Relaxed surfaces of ScNiAl2 (Cmcm)

Miller indices refer to the conventional cell with roughly a = 3.9 Å, b = 9.8 Å, c = 6.6 Å. A slab's termination, or an adsorbate's site, needn't be the most stable one. Unless it was free, the lattice is the bulk crystal's, which may come from another functional.

A (010) slab (8 Al, 4 Ni and 4 Sc atoms), relaxed in RPBE:
16
Lattice="4.0484 0 0 0 6.7656 0 0 0 23.2187" pbc="T T F"
Sc 0 5.074 7.658
Al 2.024 0.376 8.266
Al 2.024 3.006 8.266
Ni 0 1.691 8.782
Ni 2.024 5.074 9.563
Al 0 3.7 10.234
Al 0 6.449 10.234
Sc 2.024 1.691 11.037
Sc 2.024 5.074 12.181
Al 0 0.317 12.984
Al 0 3.066 12.984
Ni 2.024 1.691 13.656
Ni 0 5.074 14.437
Al 2.024 3.759 14.953
Al 2.024 6.389 14.953
Sc 0 1.691 15.561

A (010) slab with N added as an adsorbate (16 Al, 1 N, 8 Ni and 8 Sc atoms), relaxed in RPBE with the first 18 atoms held:
33
Lattice="4.0484 6.7656 0 -4.0484 6.7656 0 0 0 23.2187" pbc="T T F"
Sc 0 5.074 6.408
Sc 0 11.84 6.408
Al -2.024 7.142 7.016
Al 2.024 7.142 7.016
Al -2.024 9.772 7.016
Al 2.024 9.772 7.016
Ni 0 1.691 7.532
Ni 0 8.457 7.532
Ni -2.024 5.074 8.313
Ni 2.024 5.074 8.313
Al 0 3.7 8.984
Al 0 6.449 8.984
Al 0 10.465 8.984
Al 0 13.214 8.984
Sc -2.024 8.457 9.787
Sc 2.024 8.457 9.787
Sc -2.024 5.074 10.931
Sc 2.024 5.074 10.931
Al 0.015 0.31 11.749
Al 0.015 3.073 11.75
Al -0.015 7.076 11.749
Al -0.015 9.839 11.75
Ni 2.024 8.457 12.291
Ni -2.024 8.457 12.422
Ni 0 5.074 13.258
Ni 0 11.84 13.258
Al -2.024 3.682 13.705
Al 2.024 3.793 13.73
Al -2.024 6.355 13.73
Al 2.024 6.467 13.705
Sc 0.036 1.692 14.37
Sc -0.036 8.457 14.37
N 2.024 8.456 14.497
